Relaxed crystal structures

WSb2F (Pmmn), relaxed in r2SCAN+rVV10:
{"group": "Pmmn", "origin": 2, "cell": {"a": 2.953, "b": 3.128, "c": 19.123}, "sites": [["W", "2a", 0.25, 0.25, 0.0402], ["Sb", "2b", 0.25, 0.75, 0.2632], ["Sb", "2b", 0.25, 0.75, 0.413], ["F", "2b", 0.25, 0.75, 0.8808]]}

WSb2F (P-3), relaxed in r2SCAN+rVV10:
{"group": "P-3", "cell": {"a": 4.459, "c": 92.982}, "sites": [["W", "1a", 0, 0, 0], ["W", "2d", "1/3", "2/3", 0.0099], ["W", "2d", "2/3", "1/3", 0.0197], ["W", "2c", 0, 0, 0.0297], ["W", "2d", "1/3", "2/3", 0.0394], ["W", "2d", "2/3", "1/3", 0.0487], ["W", "2c", 0, 0, 0.0591], ["W", "2d", "1/3", "2/3", 0.0681], ["Sb", "2d", "2/3", "1/3", 0.0796], ["Sb", "2d", "1/3", "2/3", 0.0998], ["Sb", "2c", 0, 0, 0.1172], ["Sb", "2d", "2/3", "1/3", 0.1353], ["Sb", "2d", "1/3", "2/3", 0.1549], ["Sb", "2c", 0, 0, 0.1718], ["Sb", "2d", "2/3", "1/3", 0.193], ["Sb", "2d", "1/3", "2/3", 0.2093], ["Sb", "2c", 0, 0, 0.2317], ["Sb", "2d", "2/3", "1/3", 0.2476], ["Sb", "2d", "1/3", "2/3", 0.2708], ["Sb", "2c", 0, 0, 0.2866], ["Sb", "2d", "2/3", "1/3", 0.31], ["Sb", "2d", "1/3", "2/3", 0.3258], ["Sb", "2c", 0, 0, 0.3495], ["Sb", "2d", "2/3", "1/3", 0.3651], ["Sb", "2d", "1/3", "2/3", 0.3893], ["Sb", "2c", 0, 0, 0.4051], ["F", "6g", 0.661, 0.6643, 0.438], ["W", "2d", "1/3", "2/3", 0.45], ["F", "6g", 0.0016, 0.667, 0.4616], ["F", "6g", 0.3302, -0.0003, 0.4883], ["W", "1b", 0, 0, 0.5]]}

WSb2F (C2/m), relaxed in r2SCAN+rVV10:
{"group": "C2/m", "cell": {"a": 4.557, "b": 107.034, "c": 4.424, "beta": 90}, "sites": [["W", "4g", 0, 0.2297, 0], ["W", "4i", 0.2505, 0, 0.75], ["W", "8j", 0.2483, 0.0287, 0.7501], ["W", "8j", 0.2499, 0.4853, 0.75], ["Sb", "8j", 0.2041, 0.1338, 0.7502], ["Sb", "8j", 0.2046, 0.1903, 0.7497], ["Sb", "8j", 0.2066, 0.0767, 0.7502], ["Sb", "8j", 0.2109, 0.396, 0.25], ["Sb", "8j", 0.2118, 0.3369, 0.2499], ["Sb", "8j", 0.2495, 0.4539, 0.75], ["F", "8j", 0.1698, 0.2419, 0.2354], ["F", "8j", 0.1706, 0.2171, 0.2286], ["F", "8j", 0.1812, 0.2706, 0.2535]]}

WSb2F (P1), relaxed in r2SCAN+rVV10:
{"group": "P1", "cell": {"a": 4.537, "b": 4.43, "c": 85.215, "alpha": 90.02, "beta": 90.33, "gamma": 90.01}, "sites": [["Sb", "1a", 0.5, 0, 0], ["Sb", "1a", 0.0035, 0.499, 0], ["W", "1a", 0.0039, -0.0004, 0.0222], ["W", "1a", 0.5045, 0.4998, 0.0222], ["W", "1a", 0.5059, -0.0002, 0.0393], ["W", "1a", 0.0061, 0.4998, 0.0393], ["W", "1a", 0.0081, 0, 0.0584], ["W", "1a", 0.5079, 0.5, 0.0584], ["W", "1a", 0.5099, 0.0001, 0.0764], ["W", "1a", 0.0099, 0.5001, 0.0763], ["W", "1a", 0.0119, 0.0003, 0.0953], ["W", "1a", 0.5119, 0.5002, 0.0953], ["W", "1a", 0.5135, 0.0004, 0.1133], ["W", "1a", 0.0138, 0.5004, 0.1132], ["W", "1a", 0.0158, 0.0005, 0.1323], ["W", "1a", 0.5155, 0.5005, 0.1323], ["W", "1a", 0.5188, 0.0007, 0.1497], ["W", "1a", 0.0165, 0.5007, 0.1494], ["Sb", "1a", 0.0228, 0.0008, 0.1711], ["Sb", "1a", 0.5204, 0.5008, 0.1711], ["Sb", "1a", 0.557, 0.0006, 0.2093], ["Sb", "1a", -0.0271, 0.5007, 0.2076], ["Sb", "1a", 0.076, 0.5009, 0.2432], ["Sb", "1a", 0.499, 0.0009, 0.2429], ["Sb", "1a", 0.6295, 0.0011, 0.2815], ["Sb", "1a", 0.0469, 0.5011, 0.2796], ["Sb", "1a", 0.1651, 0.5013, 0.3173], ["Sb", "1a", 0.5882, 0.0014, 0.3158], ["Sb", "1a", 0.7235, 0.0015, 0.3544], ["Sb", "1a", 0.1436, 0.5016, 0.3523], ["Sb", "1a", 0.27, 0.5017, 0.3908], ["Sb", "1a", 0.6922, 0.0018, 0.3888], ["Sb", "1a", 0.8272, 0.0019, 0.4276], ["Sb", "1a", 0.2491, 0.502, 0.4253], ["Sb", "1a", 0.3815, 0.5021, 0.4642], ["Sb", "1a", 0.8041, 0.0022, 0.462], ["Sb", "1a", -0.0623, 0.0023, 0.501], ["Sb", "1a", 0.3605, 0.5024, 0.4985], ["Sb", "1a", 0.4947, 0.5025, 0.5377], ["Sb", "1a", -0.0821, 0.0025, 0.5352], ["Sb", "1a", 0.0517, 0.0026, 0.5744], ["Sb", "1a", 0.4753, 0.5027, 0.5719], ["Sb", "1a", 0.6098, 0.5028, 0.6111], ["Sb", "1a", 0.0337, 0.0029, 0.6085], ["Sb", "1a", 0.1691, 0.003, 0.6479], ["Sb", "1a", 0.593, 0.5031, 0.6452], ["Sb", "1a", 0.7302, 0.5032, 0.6847], ["Sb", "1a", 0.1546, 0.0033, 0.6819], ["Sb", "1a", 0.2934, 0.0034, 0.7212], ["Sb", "1a", 0.7175, 0.5035, 0.7186], ["Sb", "1a", 0.8627, 0.5038, 0.7588], ["Sb", "1a", 0.2859, 0.0037, 0.7551], ["Sb", "1a", 0.4199, 0.0039, 0.7928], ["Sb", "1a", 0.846, 0.5035, 0.7926], ["F", "1a", 0.389, 0.0045, 0.8155], ["W", "1a", 0.7335, 0.7509, 0.8487], ["F", "1a", 0.9004, 0.9852, 0.8334], ["F", "1a", 0.5683, 0.5148, 0.8332], ["F", "1a", 0.9058, 0.9822, 0.8641], ["F", "1a", 0.5674, 0.5151, 0.864], ["F", "1a", 0.4118, 0, 0.849], ["F", "1a", 0.0564, 0.5012, 0.8487], ["W", "1a", 0.24, 0.7478, 0.9], ["F", "1a", 0.4078, 0.9823, 0.8847], ["F", "1a", 0.069, 0.5133, 0.8847], ["F", "1a", 0.4107, 0.9807, 0.9154], ["F", "1a", 0.0725, 0.515, 0.9154], ["F", "1a", 0.9186, -0.0014, 0.9001], ["F", "1a", 0.5614, 0.4971, 0.9001], ["W", "1a", 0.7456, 0.7484, 0.9512], ["F", "1a", 0.9153, 0.9823, 0.936], ["F", "1a", 0.5727, 0.5142, 0.936], ["F", "1a", 0.9203, 0.9763, 0.9669], ["F", "1a", 0.5744, 0.5209, 0.967], ["F", "1a", 0.4268, 0.003, 0.9516], ["F", "1a", 0.0646, 0.4938, 0.9516]]}

SbF3 (Cm), no spin, relaxed in r2SCAN+rVV10:
{"group": "Cm", "cell": {"a": 5.895, "b": 5.972, "c": 4.427, "beta": 130.9}, "sites": [["Sb", "2a", 0, 0, 0], ["F", "2a", 0.2563, 0, 0.5755], ["F", "4b", 0.3095, 0.2398, 0.1535]]}

WSb2F (P-1), relaxed in r2SCAN+rVV10:
{"group": "P-1", "cell": {"a": 4.493, "b": 4.416, "c": 91.273, "alpha": 89.79, "beta": 90.51, "gamma": 90.11}, "sites": [["W", "2i", 0.0016, 0.2494, 0.0086], ["W", "2i", 0.5016, 0.7494, 0.0086], ["W", "2i", 0.5047, 0.2481, 0.0262], ["W", "2i", 0.0047, 0.7481, 0.0262], ["W", "2i", 0.0078, 0.2468, 0.0432], ["W", "2i", 0.5078, 0.7468, 0.0432], ["W", "2i", 0.511, 0.2455, 0.061], ["W", "2i", 0.011, 0.7455, 0.061], ["W", "2i", 0.014, 0.2443, 0.0772], ["W", "2i", 0.5139, 0.7443, 0.0772], ["Sb", "2i", 0.5185, 0.2428, 0.098], ["Sb", "2i", 0.0177, 0.743, 0.098], ["Sb", "2i", 0.1281, 0.2893, 0.1371], ["F", "2i", 0.564, 0.2837, 0.1395], ["F", "2i", 0.1547, 0.7407, 0.1393], ["F", "2i", 0.083, 0.2535, 0.1574], ["Sb", "2i", 0.589, 0.7808, 0.1773], ["F", "2i", 0.024, 0.7702, 0.1791], ["F", "2i", 0.6095, 0.2296, 0.1793], ["F", "2i", 0.5566, 0.7502, 0.1979], ["Sb", "2i", 0.0895, 0.236, 0.219], ["F", "2i", 0.6531, 0.2472, 0.2185], ["F", "2i", 0.063, 0.7855, 0.2182], ["F", "2i", 0.1118, 0.2624, 0.1987], ["F", "2i", 0.5688, 0.7589, 0.2393], ["Sb", "2i", 0.6214, 0.7565, 0.2603], ["Sb", "2i", 0.0553, 0.2588, 0.2606], ["Sb", "2i", 0.069, 0.2552, 0.2924], ["Sb", "2i", 0.4989, 0.7567, 0.2958], ["Sb", "2i", 0.5184, 0.7541, 0.3274], ["Sb", "2i", 0.949, 0.2557, 0.3298], ["Sb", "2i", 0.9683, 0.2533, 0.3615], ["Sb", "2i", 0.3988, 0.7549, 0.3641], ["Sb", "2i", 0.4214, 0.7524, 0.3959], ["Sb", "2i", 0.8515, 0.2539, 0.3984], ["Sb", "2i", 0.875, 0.2514, 0.4302], ["Sb", "2i", 0.3052, 0.7529, 0.4327], ["Sb", "2i", 0.3298, 0.7504, 0.4645], ["Sb", "2i", 0.7599, 0.2518, 0.4669], ["Sb", "2i", 0.785, 0.2493, 0.4988]]}

SbF3 (P4/nmm), no spin, relaxed in r2SCAN+rVV10:
{"group": "P4/nmm", "origin": 2, "cell": {"a": 4.298, "c": 6.81}, "sites": [["Sb", "2c", 0.25, 0.25, 0.209], ["F", "2c", 0.25, 0.25, 0.4838], ["F", "4f", 0.75, 0.25, 0.234]]}

WSb2F (P-3), relaxed in r2SCAN+rVV10:
{"group": "P-3", "cell": {"a": 4.444, "c": 103.64}, "sites": [["W", "1a", 0, 0, 0], ["W", "2d", "1/3", "2/3", 0.0088], ["W", "2d", "2/3", "1/3", 0.0177], ["W", "2c", 0, 0, 0.0265], ["W", "2d", "1/3", "2/3", 0.0356], ["W", "2d", "2/3", "1/3", 0.0445], ["W", "2c", 0, 0, 0.0528], ["W", "2d", "1/3", "2/3", 0.0625], ["W", "2d", "2/3", "1/3", 0.0692], ["Sb", "2c", 0, 0, 0.0808], ["Sb", "2d", "1/3", "2/3", 0.1083], ["F", "2d", "2/3", "1/3", 0.1042], ["Sb", "2c", 0, 0, 0.123], ["Sb", "2d", "2/3", "1/3", 0.1407], ["Sb", "2d", "1/3", "2/3", 0.1567], ["Sb", "2c", 0, 0, 0.1729], ["Sb", "2d", "2/3", "1/3", 0.1902], ["Sb", "2d", "1/3", "2/3", 0.2054], ["Sb", "2c", 0, 0, 0.2242], ["Sb", "2d", "2/3", "1/3", 0.2388], ["Sb", "2d", "1/3", "2/3", 0.2588], ["Sb", "2c", 0, 0, 0.2732], ["Sb", "2d", "2/3", "1/3", 0.2938], ["Sb", "2d", "1/3", "2/3", 0.3081], ["Sb", "2c", 0, 0, 0.3292], ["Sb", "2d", "2/3", "1/3", 0.3434], ["Sb", "2d", "1/3", "2/3", 0.3647], ["Sb", "2c", 0, 0, 0.3788], ["Sb", "2d", "2/3", "1/3", 0.4006], ["Sb", "2d", "1/3", "2/3", 0.4149], ["F", "6g", 0.9952, 0.3311, 0.4443], ["W", "2d", "2/3", "1/3", 0.4551], ["F", "6g", 0.3339, 0.3332, 0.4655], ["F", "6g", 0.3313, 0.0003, 0.4895], ["W", "1b", 0, 0, 0.5]]}

W17Sb8 (P-3m1), no spin, relaxed in r2SCAN+rVV10:
{"group": "P-3m1", "cell": {"a": 4.522, "c": 28.621}, "sites": [["W", "1a", 0, 0, 0], ["W", "2d", "1/3", "2/3", 0.0316], ["W", "2d", "2/3", "1/3", 0.0634], ["W", "2c", 0, 0, 0.095], ["W", "2d", "1/3", "2/3", 0.1265], ["W", "2d", "2/3", "1/3", 0.1588], ["W", "2c", 0, 0, 0.1888], ["W", "2d", "1/3", "2/3", 0.2201], ["W", "2d", "2/3", "1/3", 0.2536], ["Sb", "2c", 0, 0, 0.2834], ["Sb", "2d", "1/3", "2/3", 0.3248], ["Sb", "2c", 0, 0, 0.4133], ["Sb", "2d", "2/3", "1/3", 0.4627]]}

WSb2F (P4/nmm), relaxed in r2SCAN+rVV10:
{"group": "P4/nmm", "origin": 2, "cell": {"a": 3.788, "c": 10.865}, "sites": [["F", "2a", 0.75, 0.25, 0], ["W", "2b", 0.75, 0.25, 0.5], ["Sb", "2c", 0.25, 0.25, 0.1521], ["Sb", "2c", 0.25, 0.25, 0.6958]]}

W15Sb14 (P-3m1), no spin, relaxed in r2SCAN+rVV10:
{"group": "P-3m1", "cell": {"a": 4.469, "c": 37.814}, "sites": [["W", "1a", 0, 0, 0], ["W", "2d", "1/3", "2/3", 0.0243], ["W", "2d", "2/3", "1/3", 0.0482], ["W", "2c", 0, 0, 0.073], ["W", "2d", "1/3", "2/3", 0.0966], ["W", "2d", "2/3", "1/3", 0.1195], ["W", "2c", 0, 0, 0.1454], ["W", "2d", "1/3", "2/3", 0.1675], ["Sb", "2d", "2/3", "1/3", 0.194], ["Sb", "2d", "1/3", "2/3", 0.2455], ["Sb", "2c", 0, 0, 0.2828], ["Sb", "2d", "2/3", "1/3", 0.3381], ["Sb", "2d", "1/3", "2/3", 0.3769], ["Sb", "2c", 0, 0, 0.4329], ["Sb", "2d", "2/3", "1/3", 0.4717]]}

WSb2F (P3), relaxed in r2SCAN+rVV10:
{"group": "P3", "cell": {"a": 4.463, "c": 93.733}, "sites": [["W", "1a", 0, 0, 0], ["W", "1b", "1/3", "2/3", 0.0098], ["W", "1c", "2/3", "1/3", 0.0195], ["W", "1a", 0, 0, 0.0295], ["W", "1b", "1/3", "2/3", 0.039], ["W", "1c", "2/3", "1/3", 0.0483], ["W", "1a", 0, 0, 0.0587], ["W", "1b", "1/3", "2/3", 0.0676], ["W", "1c", "2/3", "1/3", 0.9902], ["W", "1b", "1/3", "2/3", 0.9805], ["W", "1a", 0, 0, 0.9705], ["W", "1c", "2/3", "1/3", 0.961], ["W", "1b", "1/3", "2/3", 0.9517], ["W", "1a", 0, 0, 0.9413], ["W", "1c", "2/3", "1/3", 0.9324], ["Sb", "1c", "2/3", "1/3", 0.0784], ["Sb", "1b", "1/3", "2/3", 0.0992], ["Sb", "1a", 0, 0, 0.1142], ["Sb", "1c", "2/3", "1/3", 0.1367], ["Sb", "1b", "1/3", "2/3", 0.1523], ["Sb", "1a", 0, 0, 0.1752], ["Sb", "1c", "2/3", "1/3", 0.1908], ["Sb", "1b", "1/3", "2/3", 0.2141], ["Sb", "1a", 0, 0, 0.2296], ["Sb", "1c", "2/3", "1/3", 0.253], ["Sb", "1b", "1/3", "2/3", 0.2686], ["Sb", "1a", 0, 0, 0.2921], ["Sb", "1c", "2/3", "1/3", 0.3076], ["Sb", "1b", "1/3", "2/3", 0.3312], ["Sb", "1a", 0, 0, 0.3467], ["Sb", "1c", "2/3", "1/3", 0.3703], ["Sb", "1b", "1/3", "2/3", 0.3858], ["Sb", "1a", 0, 0, 0.4099], ["Sb", "1c", "2/3", "1/3", 0.4256], ["Sb", "1b", "1/3", "2/3", 0.9216], ["Sb", "1c", "2/3", "1/3", 0.9008], ["Sb", "1a", 0, 0, 0.8858], ["Sb", "1b", "1/3", "2/3", 0.8633], ["Sb", "1c", "2/3", "1/3", 0.8477], ["Sb", "1a", 0, 0, 0.8248], ["Sb", "1b", "1/3", "2/3", 0.8092], ["Sb", "1c", "2/3", "1/3", 0.7859], ["Sb", "1a", 0, 0, 0.7703], ["Sb", "1b", "1/3", "2/3", 0.747], ["Sb", "1c", "2/3", "1/3", 0.7314], ["Sb", "1a", 0, 0, 0.7079], ["Sb", "1b", "1/3", "2/3", 0.6923], ["Sb", "1c", "2/3", "1/3", 0.6687], ["Sb", "1a", 0, 0, 0.6533], ["Sb", "1b", "1/3", "2/3", 0.6292], ["Sb", "1c", "2/3", "1/3", 0.6135], ["F", "3d", 0.663, 0.669, 0.4581], ["W", "1b", "1/3", "2/3", 0.47], ["F", "3d", 0.0016, 0.6668, 0.4815], ["F", "3d", 0.3301, -0.0002, 0.508], ["W", "1a", 0, 0, 0.5196], ["F", "3d", 0.6697, -0.0003, 0.5312], ["F", "3d", 0.6652, 0.6668, 0.5576], ["W", "1b", "1/3", "2/3", 0.5691], ["F", "3d", 0.0058, 0.6691, 0.581]]}

W7Sb8 (Pmna), no spin, relaxed in r2SCAN+rVV10:
{"group": "Pmna", "cell": {"a": 4.462, "b": 34.685, "c": 4.521}, "sites": [["W", "2a", 0, 0, 0], ["W", "4h", 0, 0.045, 0.4999], ["W", "4h", 0, 0.0912, 0.0001], ["W", "4h", 0, 0.1337, 0.5016], ["Sb", "4h", 0, 0.1868, 0.0009], ["Sb", "4h", 0, 0.2794, 0.5424], ["Sb", "4h", 0, 0.3631, 0.46], ["Sb", "4h", 0, 0.4575, 0.5408]]}

WSb2F (C2/m), relaxed in r2SCAN+rVV10:
{"group": "C2/m", "cell": {"a": 6.334, "b": 108.097, "c": 4.41, "beta": 134.07}, "sites": [["W", "4g", 0, 0.0842, 0], ["W", "4i", 0.2501, 0, 0.0001], ["W", "8j", 0.2498, 0.0284, 0.9999], ["W", "8j", 0.2499, 0.4854, 0.4999], ["Sb", "8j", 0.2058, 0.3779, 0.4552], ["Sb", "8j", 0.207, 0.3211, 0.4568], ["Sb", "8j", 0.2087, 0.2641, 0.4585], ["Sb", "8j", 0.21, 0.2067, 0.4598], ["Sb", "8j", 0.2114, 0.1488, 0.4612], ["Sb", "8j", 0.2482, 0.454, 0.4975], ["F", "8j", 0.1766, 0.0967, 0.9501], ["F", "8j", 0.1781, 0.0719, 0.9513], ["F", "8j", 0.184, 0.4157, 0.4247]]}
